Relaxed point defects in SrBaCdTe3 (Pnma)

Each is one defect in a periodic cell, named by the atoms that it adds and removes. Nearby atoms may have rearranged, and its site needn't be the most stable one. Unless it was free, the lattice is the bulk crystal's, which may come from another functional.

One interstitial Ba atom (Ba13Cd12Sr12Te36, charge +1, atomic moments summing to 0.4 μB), relaxed in r2SCAN+rVV10:
73
Lattice="9.7355 0 0 0 13.8982 0 0 0 19.1101" pbc="T T T"
Ba 7.089 1.506 0.363
Ba 7.092 10.106 0.397
Ba 7.383 5.801 0.687
Te 1.037 1.164 1.546
Te 1.015 5.791 1.502
Te 1.044 10.402 1.542
Te 5.213 12.764 1.914
Te 5.01 3.558 1.984
Te 5.011 8.029 1.975
Sr 8.573 12.711 2.099
Cd 3.666 1.167 2.617
Cd 3.684 10.438 2.601
Cd 3.53 5.794 2.68
Sr 0.731 3.507 4.218
Te 7.91 5.791 4.245
Sr 0.739 8.076 4.209
Te 7.9 1.158 4.256
Te 7.891 10.402 4.283
Ba 1.104 12.757 4.649
Te 3.198 1.333 5.41
Te 3 5.792 5.406
Te 3.195 10.267 5.394
Sr 5.669 3.551 5.463
Sr 5.655 8.024 5.464
Sr 5.673 12.742 5.547
Cd 8.586 1.131 7.01
Cd 8.576 5.792 6.985
Cd 8.579 10.446 7.039
Te 0.262 3.47 7.696
Te 0.27 8.116 7.679
Te 0.235 12.731 7.965
Te 6.025 1.124 8.134
Te 5.994 5.787 8.082
Te 6.018 10.444 8.136
Ba 2.623 1.188 8.935
Ba 2.586 5.792 8.899
Ba 2.625 10.393 8.935
Ba 7.312 3.477 10.234
Ba 7.312 8.095 10.24
Ba 7.268 12.736 10.382
Te 3.909 3.498 11.073
Te 3.91 8.091 11.076
Te 3.881 12.741 11.121
Te 9.648 5.789 11.403
Te 9.644 1.172 11.454
Te 9.645 10.405 11.458
Cd 1.338 3.489 12.176
Cd 1.338 8.089 12.176
Cd 1.298 12.738 12.211
Sr 4.254 1.161 13.67
Te 6.872 3.466 13.729
Sr 4.28 5.786 13.697
Te 6.865 8.094 13.731
Sr 4.255 10.415 13.679
Te 6.881 12.734 13.88
Sr 9.156 1.202 14.908
Te 2.012 3.476 14.891
Sr 9.173 5.789 14.862
Te 2.01 8.087 14.893
Sr 9.15 10.37 14.909
Te 1.897 12.726 14.955
Cd 6.133 3.53 16.401
Cd 6.133 8.043 16.407
Cd 6.158 12.746 16.568
Te 4.64 1.195 17.081
Te 4.662 10.39 17.098
Te 4.711 5.785 17.264
Te 8.737 3.579 17.499
Te 8.732 8.036 17.508
Te 8.66 12.752 17.839
Ba 2.366 3.479 18.466
Ba 2.376 8.091 18.458
Ba 2.455 12.732 18.467

One interstitial Sr atom (Ba12Cd12Sr13Te36, charge +2), relaxed in r2SCAN+rVV10:
73
Lattice="9.7355 0 0 0 13.8982 0 0 0 19.1101" pbc="T T T"
Ba 7.128 1.481 0.378
Ba 7.137 10.11 0.382
Ba 7.39 5.796 0.704
Te 1.097 1.158 1.536
Te 1.025 5.789 1.503
Te 1.094 10.414 1.522
Te 5.2 12.741 1.872
Te 5.01 3.512 1.981
Te 5.015 8.076 1.986
Sr 8.645 12.739 2.115
Cd 3.676 1.113 2.669
Cd 3.543 5.794 2.675
Cd 3.667 10.471 2.662
Sr 0.735 3.509 4.203
Te 7.883 5.798 4.241
Sr 0.733 8.079 4.204
Te 7.946 1.139 4.273
Te 7.95 10.458 4.283
Sr 1.073 12.746 4.821
Te 3.132 1.24 5.411
Te 3.005 5.797 5.398
Te 3.131 10.354 5.405
Sr 5.639 3.531 5.479
Sr 5.638 8.056 5.485
Sr 5.666 12.74 5.563
Cd 8.558 5.793 6.978
Cd 8.572 1.151 7.051
Cd 8.574 10.432 7.062
Te 0.268 3.471 7.671
Te 0.273 8.111 7.671
Te 0.231 12.743 7.931
Te 6.008 1.13 8.113
Te 5.987 5.783 8.076
Te 6.007 10.436 8.116
Ba 2.589 5.794 8.911
Ba 2.62 1.195 8.956
Ba 2.62 10.395 8.954
Ba 7.307 3.48 10.24
Ba 7.306 8.088 10.241
Ba 7.252 12.734 10.383
Te 3.914 3.5 11.076
Te 3.913 8.091 11.076
Te 3.879 12.744 11.122
Te 9.639 1.17 11.443
Te 9.651 5.784 11.389
Te 9.64 10.403 11.435
Cd 1.34 3.485 12.17
Cd 1.337 8.086 12.167
Cd 1.29 12.735 12.197
Sr 4.255 1.161 13.678
Te 6.868 3.468 13.733
Sr 4.273 5.785 13.691
Te 6.863 8.093 13.725
Sr 4.253 10.415 13.674
Te 6.888 12.731 13.872
Sr 9.172 5.786 14.847
Sr 9.153 1.204 14.892
Te 2.006 3.475 14.888
Te 2.007 8.091 14.886
Sr 9.151 10.364 14.884
Te 1.892 12.729 14.934
Cd 6.142 3.534 16.401
Cd 6.135 8.041 16.394
Cd 6.156 12.74 16.547
Te 4.668 1.192 17.121
Te 4.667 10.385 17.117
Te 4.725 5.786 17.292
Te 8.733 3.567 17.518
Te 8.729 8.019 17.51
Te 8.651 12.748 17.846
Ba 2.36 3.493 18.432
Ba 2.358 8.077 18.424
Ba 2.418 12.74 18.387

One interstitial Sr atom (Ba12Cd12Sr13Te36, charge +1, atomic moments summing to 0.4 μB), relaxed in r2SCAN+rVV10:
73
Lattice="9.7355 0 0 0 13.8982 0 0 0 19.1101" pbc="T T T"
Ba 7.104 1.496 0.365
Ba 7.109 10.113 0.393
Ba 7.382 5.799 0.698
Te 1.047 1.161 1.533
Te 1.023 5.79 1.51
Te 1.057 10.392 1.517
Te 5.251 12.758 1.907
Te 5.021 3.538 2.006
Te 5.014 8.051 1.99
Sr 8.633 12.709 2.093
Cd 3.664 1.13 2.604
Cd 3.676 10.474 2.59
Cd 3.549 5.793 2.674
Sr 0.734 3.499 4.212
Sr 0.743 8.085 4.203
Te 7.963 1.122 4.274
Te 7.895 5.793 4.252
Te 7.96 10.443 4.301
Sr 1.04 12.763 4.831
Te 3.127 1.243 5.385
Te 2.999 5.793 5.404
Te 3.122 10.36 5.37
Sr 5.638 3.524 5.455
Sr 5.626 8.057 5.454
Sr 5.656 12.743 5.524
Cd 8.585 1.144 7.036
Cd 8.575 5.793 6.982
Cd 8.578 10.435 7.068
Te 0.268 3.477 7.698
Te 0.276 8.112 7.681
Te 0.235 12.732 7.965
Te 6.006 1.132 8.112
Te 5.99 5.788 8.07
Te 5.998 10.439 8.114
Ba 2.619 1.191 8.937
Ba 2.59 5.791 8.906
Ba 2.619 10.39 8.937
Ba 7.307 3.48 10.229
Ba 7.305 8.093 10.236
Ba 7.251 12.737 10.374
Te 3.907 3.495 11.078
Te 3.909 8.093 11.078
Te 3.873 12.74 11.12
Te 9.645 5.789 11.402
Te 9.637 1.171 11.452
Te 9.635 10.405 11.455
Cd 1.333 3.487 12.176
Cd 1.333 8.09 12.174
Cd 1.289 12.737 12.209
Sr 4.256 1.16 13.672
Te 6.874 3.465 13.727
Sr 4.281 5.786 13.701
Te 6.868 8.094 13.73
Sr 4.258 10.415 13.681
Te 6.881 12.733 13.873
Sr 9.155 1.199 14.914
Te 2.012 3.474 14.891
Sr 9.174 5.788 14.862
Te 2.01 8.089 14.89
Sr 9.149 10.372 14.916
Te 1.902 12.727 14.948
Cd 6.142 3.53 16.402
Cd 6.14 8.039 16.409
Cd 6.16 12.745 16.563
Te 4.648 1.196 17.081
Te 4.671 10.386 17.099
Te 4.718 5.781 17.269
Te 8.743 3.582 17.502
Te 8.737 8.025 17.51
Te 8.668 12.75 17.823
Ba 2.372 3.479 18.468
Ba 2.382 8.083 18.452
Ba 2.463 12.732 18.456

One interstitial Cd atom (Ba12Cd13Sr12Te36, charge +2), relaxed in r2SCAN+rVV10:
73
Lattice="9.7355 0 0 0 13.8982 0 0 0 19.1101" pbc="T T T"
Ba 7.076 10.111 0.553
Ba 7.218 1.242 0.717
Ba 7.329 5.711 0.667
Te 1.135 10.032 1.282
Te 0.966 5.64 1.458
Te 0.99 0.977 1.597
Cd 9.423 12.365 1.674
Te 4.913 3.445 1.908
Te 4.995 12.698 1.855
Te 4.919 8.009 1.967
Cd 3.561 10.418 2.64
Cd 3.607 1.085 2.717
Cd 3.459 5.721 2.662
Te 8.045 10.917 3.966
Te 7.778 5.985 4.217
Sr 0.663 8.158 4.15
Te 7.805 1.321 4.287
Sr 0.576 3.614 4.259
Sr 0.807 13.079 4.753
Te 2.902 10.55 5.337
Te 3.013 1.424 5.427
Sr 5.558 3.61 5.43
Te 2.869 5.875 5.381
Sr 5.396 8.091 5.438
Sr 5.536 12.87 5.418
Cd 8.559 10.544 6.825
Cd 8.46 5.856 6.949
Cd 8.424 1.237 7.037
Te 0.17 8.2 7.596
Te 0.149 3.534 7.708
Te 5.979 10.469 7.876
Te 0.118 12.816 7.905
Te 5.885 5.805 8.045
Te 5.881 1.134 8.125
Ba 2.49 5.834 8.908
Ba 2.554 10.466 8.882
Ba 2.524 1.218 8.963
Ba 7.205 3.488 10.236
Ba 7.235 8.136 10.154
Ba 7.173 12.718 10.331
Te 3.857 8.159 11.016
Te 3.822 3.52 11.084
Te 3.83 12.745 11.134
Te 9.557 1.16 11.437
Te 9.55 5.8 11.39
Te 9.564 10.415 11.406
Cd 1.274 8.096 12.086
Cd 1.244 3.49 12.163
Cd 1.228 12.73 12.183
Sr 4.208 1.134 13.747
Te 6.808 3.429 13.747
Sr 4.235 5.76 13.674
Te 6.8 8.061 13.694
Sr 4.211 10.392 13.692
Te 6.854 12.701 13.921
Te 1.937 8.053 14.807
Sr 9.109 1.197 14.88
Te 1.939 3.464 14.887
Sr 9.08 5.748 14.884
Sr 9.093 10.297 14.88
Te 1.822 12.704 14.929
Cd 6.136 7.958 16.391
Cd 6.178 3.359 16.453
Cd 6.143 12.631 16.606
Te 4.66 10.273 17.14
Te 4.701 1.076 17.234
Te 4.74 5.644 17.215
Te 8.68 7.993 17.55
Te 8.708 3.37 17.621
Te 8.668 12.628 17.925
Ba 2.366 7.825 18.234
Ba 2.461 12.604 18.345
Ba 2.341 3.344 18.401

One interstitial Cd atom (Ba12Cd13Sr12Te36, charge +1, atomic moments summing to 0.5 μB), relaxed in r2SCAN+rVV10:
73
Lattice="9.7355 0 0 0 13.8982 0 0 0 19.1101" pbc="T T T"
Ba 7.207 1.27 0.634
Ba 7.185 10.277 0.618
Ba 7.35 5.781 0.687
Te 1.061 10.275 1.422
Te 1.062 1.232 1.459
Te 0.993 5.758 1.49
Cd 9.293 12.7 1.486
Te 4.959 3.484 1.923
Te 4.944 8.074 1.913
Te 5.011 12.724 1.87
Cd 3.601 1.116 2.671
Cd 3.515 5.776 2.664
Cd 3.579 10.444 2.66
Te 7.836 1.159 4.239
Sr 0.625 3.506 4.217
Te 7.788 5.805 4.23
Sr 0.627 8.083 4.211
Te 7.847 10.45 4.227
Sr 0.675 12.764 4.58
Te 2.944 1.196 5.381
Sr 5.526 3.494 5.428
Te 2.913 5.801 5.382
Sr 5.521 8.102 5.42
Te 2.931 10.416 5.368
Sr 5.542 12.745 5.426
Cd 8.457 1.175 6.978
Cd 8.473 5.793 6.959
Cd 8.457 10.41 6.968
Te 0.171 3.475 7.696
Te 0.173 8.109 7.692
Te 0.113 12.738 7.839
Te 5.894 1.13 8.074
Te 5.9 5.779 8.052
Te 5.893 10.429 8.063
Ba 2.515 1.165 8.919
Ba 2.511 5.79 8.901
Ba 2.515 10.416 8.912
Ba 7.221 3.468 10.218
Ba 7.222 8.092 10.212
Ba 7.182 12.728 10.3
Te 3.834 3.476 11.065
Te 3.835 8.105 11.059
Te 3.822 12.734 11.1
Te 9.554 1.151 11.44
Te 9.56 5.778 11.413
Te 9.557 10.407 11.438
Cd 1.257 8.087 12.144
Cd 1.259 3.471 12.151
Cd 1.236 12.729 12.174
Sr 4.222 1.141 13.699
Te 6.816 3.443 13.742
Sr 4.232 5.767 13.685
Te 6.813 8.071 13.737
Sr 4.22 10.394 13.694
Te 6.836 12.709 13.838
Sr 9.107 1.173 14.918
Te 1.947 3.454 14.871
Sr 9.094 5.766 14.91
Te 1.948 8.067 14.863
Sr 9.106 10.356 14.916
Te 1.908 12.711 14.898
Cd 6.154 3.471 16.445
Cd 6.144 8.061 16.438
Cd 6.106 12.717 16.525
Te 4.686 1.166 17.192
Te 4.723 5.761 17.227
Te 4.678 10.369 17.18
Te 8.698 3.478 17.595
Te 8.691 8.073 17.583
Te 8.701 12.722 17.643
Ba 2.356 3.5 18.37
Ba 2.354 8.01 18.354
Ba 2.459 12.714 18.363

Te in place of one Ba atom (Ba11Cd12Sr12Te37, charge +2), loosely relaxed in r2SCAN+rVV10:
72
Lattice="9.7355 0 0 0 13.8982 0 0 0 19.1101" pbc="T T T"
Ba 7.358 1.155 0.673
Ba 7.4 5.762 0.709
Ba 7.397 10.448 0.706
Te 1.036 5.758 1.53
Te 1.031 10.431 1.53
Te 0.973 1.147 1.569
Te 5.006 3.448 1.873
Te 5.06 8.102 1.891
Te 5.005 12.756 1.872
Cd 3.615 5.793 2.626
Cd 3.612 10.411 2.624
Cd 3.566 1.154 2.695
Sr 0.622 3.495 4.193
Te 7.774 5.778 4.246
Sr 0.603 8.103 4.177
Te 7.771 10.436 4.25
Sr 0.624 12.711 4.187
Te 7.696 1.156 4.335
Te 2.903 5.82 5.344
Te 2.905 10.392 5.344
Te 2.83 1.158 5.405
Sr 5.416 3.521 5.364
Sr 5.522 8.103 5.408
Sr 5.416 12.689 5.363
Cd 8.679 1.145 6.9
Cd 8.509 5.749 6.947
Cd 8.507 10.45 6.951
Te 0.226 3.445 7.738
Te 0.165 8.101 7.711
Te 0.244 12.75 7.728
Te 5.763 1.153 7.942
Te 5.929 5.768 8.082
Te 5.931 10.442 8.092
Ba 2.537 5.8 8.852
Ba 2.542 10.412 8.861
Te 2.954 1.146 9.047
Ba 7.343 3.465 10.164
Ba 7.251 8.101 10.244
Ba 7.349 12.735 10.17
Te 3.861 3.157 10.852
Te 3.868 13.044 10.857
Te 0.132 1.153 11.058
Te 3.861 8.092 11.119
Te 9.616 5.784 11.448
Te 9.624 10.422 11.446
Cd 1.302 3.477 12.14
Cd 1.306 12.732 12.143
Cd 1.295 8.101 12.209
Te 6.653 3.496 13.654
Te 6.648 12.698 13.657
Sr 4.179 1.152 13.82
Te 6.819 8.098 13.83
Sr 4.214 5.92 13.946
Sr 4.211 10.276 13.936
Te 1.938 3.48 14.831
Te 1.939 12.718 14.836
Sr 9.064 1.153 14.927
Sr 9.062 5.79 14.962
Te 1.868 8.096 14.964
Sr 9.062 10.41 14.965
Cd 6.102 3.466 16.443
Cd 6.098 12.733 16.446
Cd 6.159 8.1 16.58
Te 4.686 1.151 17.231
Te 4.711 5.771 17.295
Te 4.705 10.425 17.287
Te 8.681 3.441 17.516
Te 8.681 12.769 17.512
Te 8.709 8.107 17.66
Ba 2.326 3.451 18.475
Ba 2.352 8.096 18.509
Ba 2.326 12.742 18.471

Te in place of one Ba atom (Ba11Cd12Sr12Te37, charge -2), relaxed in r2SCAN+rVV10:
72
Lattice="9.7355 0 0 0 13.8982 0 0 0 19.1101" pbc="T T T"
Ba 7.376 1.182 0.695
Ba 7.362 5.827 0.723
Ba 7.358 10.429 0.661
Te 1.043 1.163 1.412
Te 1.028 10.445 1.44
Te 1.014 5.803 1.51
Te 5.002 3.497 1.816
Te 4.995 8.112 1.826
Te 5.002 12.754 1.785
Cd 3.581 1.174 2.63
Cd 3.591 5.793 2.622
Cd 3.6 10.442 2.565
Sr 0.631 12.764 4.031
Te 7.776 1.183 4.141
Te 7.739 10.391 4.121
Sr 0.627 3.454 4.216
Te 7.762 5.785 4.228
Sr 0.601 8.1 4.163
Te 2.902 1.155 5.302
Te 2.896 5.808 5.326
Te 2.908 10.404 5.261
Sr 5.452 3.433 5.404
Sr 5.49 8.109 5.378
Sr 5.457 12.785 5.404
Cd 8.453 10.419 6.844
Cd 8.432 1.18 6.907
Cd 8.486 5.669 6.972
Te 0.214 12.724 7.319
Te 0.133 8.075 7.637
Te 0.213 3.405 7.688
Te 5.871 1.166 7.957
Te 5.868 5.833 8.013
Te 5.884 10.418 7.988
Ba 2.476 10.463 8.821
Ba 2.495 5.667 8.914
Te 2.78 13.683 9.673
Ba 7.619 12.775 9.832
Ba 7.093 3.452 10.161
Ba 7.212 8.147 10.196
Te 3.812 8.156 11.045
Te 3.816 3.527 11.201
Te 9.507 5.78 11.442
Te 9.59 10.436 11.452
Te 4.742 12.989 11.542
Te 9.164 1.251 11.765
Cd 1.234 12.962 11.886
Cd 1.204 3.365 12.071
Cd 1.244 8.081 12.133
Sr 4.201 5.815 13.7
Sr 4.261 10.444 13.75
Te 6.815 8.132 13.764
Sr 4.256 1.343 13.854
Te 6.805 3.585 13.876
Te 6.92 12.677 13.932
Te 1.926 12.791 14.667
Te 1.867 3.537 14.908
Sr 9.091 5.824 14.939
Te 1.941 8.126 14.882
Sr 9.156 10.432 14.922
Sr 9.063 1.21 15.064
Cd 6.108 8.125 16.464
Cd 6.103 3.547 16.559
Cd 6.101 12.741 16.569
Te 4.7 1.195 17.292
Te 4.664 5.847 17.273
Te 4.66 10.416 17.26
Te 8.67 8.122 17.596
Te 8.705 12.751 17.635
Te 8.668 3.529 17.671
Ba 2.333 12.761 18.328
Ba 2.33 3.514 18.419
Ba 2.304 8.106 18.429

Te in place of one Ba atom (Ba11Cd12Sr12Te37, charge -4), loosely relaxed in r2SCAN+rVV10:
72
Lattice="9.7355 0 0 0 13.8982 0 0 0 19.1101" pbc="T T T"
Ba 7.375 1.179 0.743
Ba 7.4 5.848 0.725
Ba 7.373 10.397 0.7
Te 0.983 1.175 1.382
Te 1.033 5.785 1.528
Te 1.019 10.396 1.535
Te 5.07 3.565 1.74
Te 5.039 12.711 1.737
Te 4.972 8.116 1.839
Cd 3.642 1.192 2.314
Cd 3.613 5.79 2.64
Cd 3.611 10.478 2.667
Te 7.795 1.162 4.248
Sr 0.628 3.446 4.182
Sr 0.562 8.133 4.242
Te 7.648 10.363 4.159
Sr 0.569 12.754 4.229
Te 7.772 5.79 4.265
Te 3.018 1.256 4.944
Te 2.914 5.817 5.335
Te 2.848 10.429 5.335
Sr 5.518 3.421 5.428
Sr 5.435 8.094 5.436
Sr 5.308 12.824 5.745
Cd 8.134 10.252 6.931
Cd 8.603 5.659 7.027
Cd 8.515 1.234 7.086
Te 9.518 12.525 7.501
Te 0.426 3.424 7.637
Te 0.151 8.115 7.691
Te 2.72 0.225 8.05
Te 5.935 1.248 8.07
Te 5.952 5.756 8.053
Te 5.632 10.245 8.138
Ba 2.564 5.735 8.933
Ba 2.344 10.856 9.073
Ba 7.31 3.406 10.192
Ba 7.204 12.703 10.174
Ba 7.229 8.12 10.288
Cd 2.322 0.679 10.628
Te 3.812 3.333 11.149
Te 3.793 8.086 11.122
Te 9.551 5.787 11.462
Te 9.53 10.49 11.524
Te 4.022 12.552 11.55
Te 9.488 1.084 11.695
Cd 1.194 8.188 12.135
Cd 1.187 3.448 12.193
Sr 4.216 5.735 13.683
Te 6.832 3.434 13.811
Te 6.808 8.063 13.817
Sr 4.237 1.023 13.868
Sr 4.148 10.38 13.902
Te 6.94 12.724 13.923
Te 1.936 3.477 14.934
Te 1.903 8.002 14.91
Sr 9.192 10.475 14.891
Sr 9.193 1.06 15.049
Sr 9.068 5.757 14.959
Te 1.932 12.708 14.998
Cd 6.111 3.471 16.502
Cd 6.129 8.094 16.511
Cd 6.107 12.715 16.562
Te 4.683 5.797 17.238
Te 4.71 1.169 17.325
Te 4.702 10.372 17.318
Te 8.664 3.521 17.649
Te 8.702 8.114 17.616
Te 8.651 12.727 17.725
Ba 2.326 3.494 18.413
Ba 2.326 8.1 18.448
Ba 2.317 12.708 18.417

Te in place of one Ba atom (Ba11Cd12Sr12Te37, charge +1, atomic moments summing to 0.6 μB), relaxed in r2SCAN+rVV10:
72
Lattice="9.7355 0 0 0 13.8982 0 0 0 19.1101" pbc="T T T"
Ba 7.379 1.156 0.662
Ba 7.415 5.76 0.716
Ba 7.412 10.45 0.717
Te 1.012 1.145 1.5
Te 1.052 5.757 1.535
Te 1.049 10.432 1.531
Te 5.03 3.456 1.848
Te 5.03 12.749 1.848
Te 5.076 8.103 1.893
Cd 3.589 1.154 2.641
Cd 3.638 5.785 2.62
Cd 3.634 10.42 2.616
Te 7.807 1.158 4.248
Sr 0.669 3.464 4.198
Sr 0.645 8.103 4.194
Sr 0.671 12.744 4.192
Te 7.817 5.772 4.259
Te 7.818 10.442 4.263
Te 2.924 1.158 5.342
Te 2.953 5.806 5.335
Te 2.955 10.403 5.335
Sr 5.486 3.465 5.382
Sr 5.557 8.102 5.407
Sr 5.484 12.744 5.379
Cd 8.569 1.15 6.944
Cd 8.546 5.717 6.972
Cd 8.545 10.483 6.975
Te 0.284 3.408 7.744
Te 0.178 8.102 7.703
Te 0.297 12.793 7.733
Te 5.918 1.149 7.95
Te 5.949 5.782 8.072
Te 5.949 10.425 8.076
Ba 2.547 5.802 8.835
Ba 2.546 10.403 8.834
Te 2.69 1.142 9.066
Ba 7.314 3.445 10.151
Ba 7.255 8.101 10.248
Ba 7.321 12.756 10.152
Te 3.768 3.122 10.772
Te 3.777 13.085 10.788
Te 3.86 8.095 11.12
Te 9.604 5.782 11.445
Te 9.612 10.425 11.44
Te 9.496 1.154 11.557
Cd 1.285 3.452 12.122
Cd 1.286 12.756 12.127
Cd 1.284 8.102 12.196
Te 6.589 3.533 13.658
Te 6.586 12.662 13.659
Sr 4.155 1.152 13.799
Te 6.813 8.1 13.835
Sr 4.194 10.272 13.948
Sr 4.197 5.925 13.954
Te 1.944 3.505 14.834
Te 1.942 12.69 14.838
Sr 9.025 1.153 14.92
Sr 9.052 5.776 14.946
Sr 9.05 10.423 14.946
Te 1.847 8.096 14.959
Cd 6.087 3.474 16.438
Cd 6.082 12.721 16.439
Cd 6.16 8.099 16.579
Te 4.685 1.15 17.226
Te 4.712 5.786 17.313
Te 4.709 10.409 17.315
Te 8.669 3.46 17.514
Te 8.667 12.746 17.513
Te 8.709 8.109 17.663
Ba 2.331 3.46 18.444
Ba 2.329 12.734 18.442
Ba 2.348 8.095 18.504

Te in place of one Ba atom (Ba11Cd12Sr12Te37, charge -1, atomic moments summing to 0.6 μB), loosely relaxed in r2SCAN+rVV10:
72
Lattice="9.7355 0 0 0 13.8982 0 0 0 19.1101" pbc="T T T"
Ba 7.373 1.17 0.683
Ba 7.366 5.829 0.717
Ba 7.367 10.442 0.684
Te 1.033 1.155 1.41
Te 1.021 5.799 1.521
Te 1.029 10.46 1.454
Te 5.018 3.491 1.822
Te 5.013 8.122 1.849
Te 5.001 12.757 1.786
Cd 3.579 1.178 2.625
Cd 3.605 5.792 2.623
Cd 3.603 10.448 2.575
Sr 0.682 12.785 4.053
Te 7.802 1.169 4.166
Sr 0.638 3.467 4.215
Te 7.777 5.799 4.23
Sr 0.627 8.104 4.17
Te 7.793 10.442 4.188
Te 2.924 1.178 5.306
Te 2.92 5.809 5.33
Te 2.931 10.415 5.283
Sr 5.471 3.446 5.396
Sr 5.513 8.122 5.373
Sr 5.468 12.799 5.395
Cd 8.451 1.193 6.924
Cd 8.543 10.424 6.899
Cd 8.502 5.694 6.963
Te 0.307 12.77 7.429
Te 0.212 3.42 7.693
Te 0.188 8.078 7.668
Te 5.893 1.164 7.978
Te 5.89 5.877 8.013
Te 5.945 10.453 7.99
Ba 2.564 10.416 8.835
Ba 2.522 5.637 8.903
Te 2.7 13.795 9.623
Ba 7.602 12.795 9.888
Ba 7.115 3.505 10.143
Ba 7.241 8.171 10.208
Te 3.834 8.092 11.048
Te 3.789 3.377 11.123
Te 9.523 5.797 11.438
Te 9.656 10.464 11.423
Te 4.61 12.759 11.478
Te 9.15 1.287 11.768
Cd 1.197 13.006 11.926
Cd 1.201 3.403 12.093
Cd 1.265 8.083 12.137
Sr 4.184 5.774 13.687
Sr 4.215 1.304 13.816
Te 6.758 3.581 13.845
Te 6.8 8.132 13.764
Sr 4.172 10.336 13.809
Te 6.78 12.692 13.821
Te 1.903 12.792 14.676
Te 1.87 3.532 14.9
Sr 9.063 5.813 14.942
Te 1.898 8.093 14.893
Sr 9.118 10.419 14.891
Sr 9.04 1.245 15.057
Cd 6.09 3.544 16.544
Cd 6.113 8.123 16.477
Cd 6.031 12.739 16.519
Te 4.675 1.193 17.264
Te 4.658 5.846 17.264
Te 4.646 10.411 17.263
Te 8.653 12.736 17.536
Te 8.668 8.136 17.604
Te 8.658 3.526 17.654
Ba 2.305 12.761 18.327
Ba 2.326 3.516 18.424
Ba 2.303 8.104 18.45

Te in place of one Ba atom (Ba11Cd12Sr12Te37, charge -3, atomic moments summing to 0.6 μB), loosely relaxed in r2SCAN+rVV10:
72
Lattice="9.7355 0 0 0 13.8982 0 0 0 19.1101" pbc="T T T"
Ba 7.358 1.173 0.698
Ba 7.397 5.841 0.702
Ba 7.376 10.401 0.719
Te 0.966 1.171 1.386
Te 1.03 5.785 1.532
Te 1.023 10.392 1.54
Te 5.072 3.56 1.753
Te 5.039 12.717 1.821
Te 4.993 8.111 1.883
Cd 3.617 1.208 2.317
Cd 3.607 5.784 2.644
Cd 3.599 10.454 2.673
Te 7.762 1.173 4.206
Sr 0.605 3.47 4.176
Sr 0.587 8.127 4.226
Te 7.696 10.419 4.209
Sr 0.591 12.773 4.171
Te 7.761 5.819 4.256
Te 2.987 1.289 4.953
Te 2.907 5.816 5.346
Sr 5.485 3.457 5.394
Te 2.851 10.431 5.361
Sr 5.453 8.123 5.454
Sr 5.33 12.812 5.593
Cd 8.401 1.222 6.983
Cd 8.541 5.692 7.004
Cd 8.328 10.3 6.951
Te 9.659 12.671 7.559
Te 0.278 3.404 7.658
Te 0.19 8.087 7.7
Te 2.784 0.051 8.062
Te 5.842 1.225 8.075
Te 5.922 5.785 8.068
Te 5.783 10.361 8.097
Ba 2.53 5.656 8.921
Ba 2.422 10.679 9.108
Ba 7.26 3.429 10.211
Ba 7.219 12.726 10.239
Ba 7.23 8.154 10.286
Cd 2.314 0.657 10.655
Te 3.762 3.249 11.114
Te 3.792 8.015 11.085
Te 9.535 5.797 11.449
Te 9.564 10.498 11.505
Te 4.007 12.518 11.554
Te 9.484 1.109 11.664
Cd 1.202 8.181 12.138
Cd 1.161 3.477 12.223
Sr 4.215 5.735 13.703
Te 6.811 3.438 13.8
Te 6.789 8.078 13.813
Sr 4.226 1.011 13.882
Sr 4.144 10.38 13.938
Te 6.936 12.731 13.929
Te 1.945 3.484 14.936
Te 1.907 8.002 14.903
Sr 9.192 10.475 14.888
Sr 9.196 1.062 15.039
Sr 9.058 5.77 14.956
Te 1.929 12.712 14.999
Cd 6.109 3.468 16.501
Cd 6.136 8.1 16.515
Cd 6.108 12.714 16.572
Te 4.689 5.797 17.242
Te 4.706 1.166 17.329
Te 4.711 10.375 17.348
Te 8.667 3.515 17.63
Te 8.706 8.124 17.617
Te 8.657 12.714 17.719
Ba 2.325 3.494 18.419
Ba 2.333 8.094 18.447
Ba 2.324 12.707 18.422

Te in place of one Sr atom (Ba12Cd12Sr11Te37, charge +2), relaxed in r2SCAN+rVV10:
72
Lattice="9.7355 0 0 0 13.8982 0 0 0 19.1101" pbc="T T T"
Ba 7.561 1.14 0.697
Ba 7.429 5.768 0.705
Ba 7.435 10.414 0.702
Te 1.12 1.142 1.503
Te 1.072 5.754 1.513
Te 1.078 10.423 1.519
Te 5.091 3.415 1.738
Te 5.098 12.77 1.745
Te 5.076 8.095 1.848
Cd 3.671 5.746 2.586
Cd 3.676 10.441 2.595
Cd 3.692 1.143 2.654
Te 7.82 1.164 4.208
Sr 0.661 3.482 4.19
Te 7.814 5.79 4.221
Sr 0.667 8.108 4.175
Te 7.807 10.437 4.221
Sr 0.661 12.734 4.19
Te 2.941 1.163 5.329
Te 2.962 5.785 5.297
Te 2.967 10.445 5.305
Sr 5.532 3.475 5.397
Sr 5.526 8.107 5.377
Sr 5.532 12.747 5.403
Cd 8.491 1.17 6.935
Cd 8.472 5.801 6.942
Cd 8.461 10.438 6.944
Te 0.17 3.489 7.707
Te 0.155 8.123 7.723
Te 0.168 12.745 7.704
Te 5.906 1.158 8.018
Te 5.9 5.801 8.052
Te 5.895 10.42 8.069
Ba 2.508 5.824 8.837
Ba 2.506 10.434 8.848
Ba 2.518 1.176 8.875
Ba 7.204 3.46 10.186
Ba 7.206 8.102 10.228
Ba 7.21 12.758 10.188
Te 3.814 3.541 11.02
Te 3.771 8.13 11.074
Te 3.822 12.733 11.06
Te 9.528 1.156 11.477
Te 9.483 5.742 11.62
Te 9.472 10.467 11.626
Cd 1.29 3.438 12.143
Cd 1.273 12.764 12.148
Cd 1.21 8.106 12.175
Sr 4.158 5.797 13.673
Sr 4.178 10.387 13.677
Te 6.537 3.276 13.753
Te 6.746 8.073 13.797
Te 6.551 12.92 13.764
Te 4.23 1.118 13.993
Sr 9.071 1.15 14.912
Te 2.117 3.218 14.878
Te 1.902 8.113 14.931
Te 2.133 12.944 14.873
Sr 9.045 5.897 14.997
Sr 9.019 10.266 15.005
Cd 6.201 3.563 16.522
Cd 6.117 8.082 16.545
Cd 6.21 12.631 16.541
Te 4.704 1.143 16.944
Te 4.672 5.78 17.212
Te 4.691 10.401 17.206
Te 8.796 3.483 17.477
Te 8.812 12.702 17.47
Te 8.698 8.088 17.626
Ba 2.396 3.467 18.476
Ba 2.374 8.093 18.496
Ba 2.405 12.709 18.483
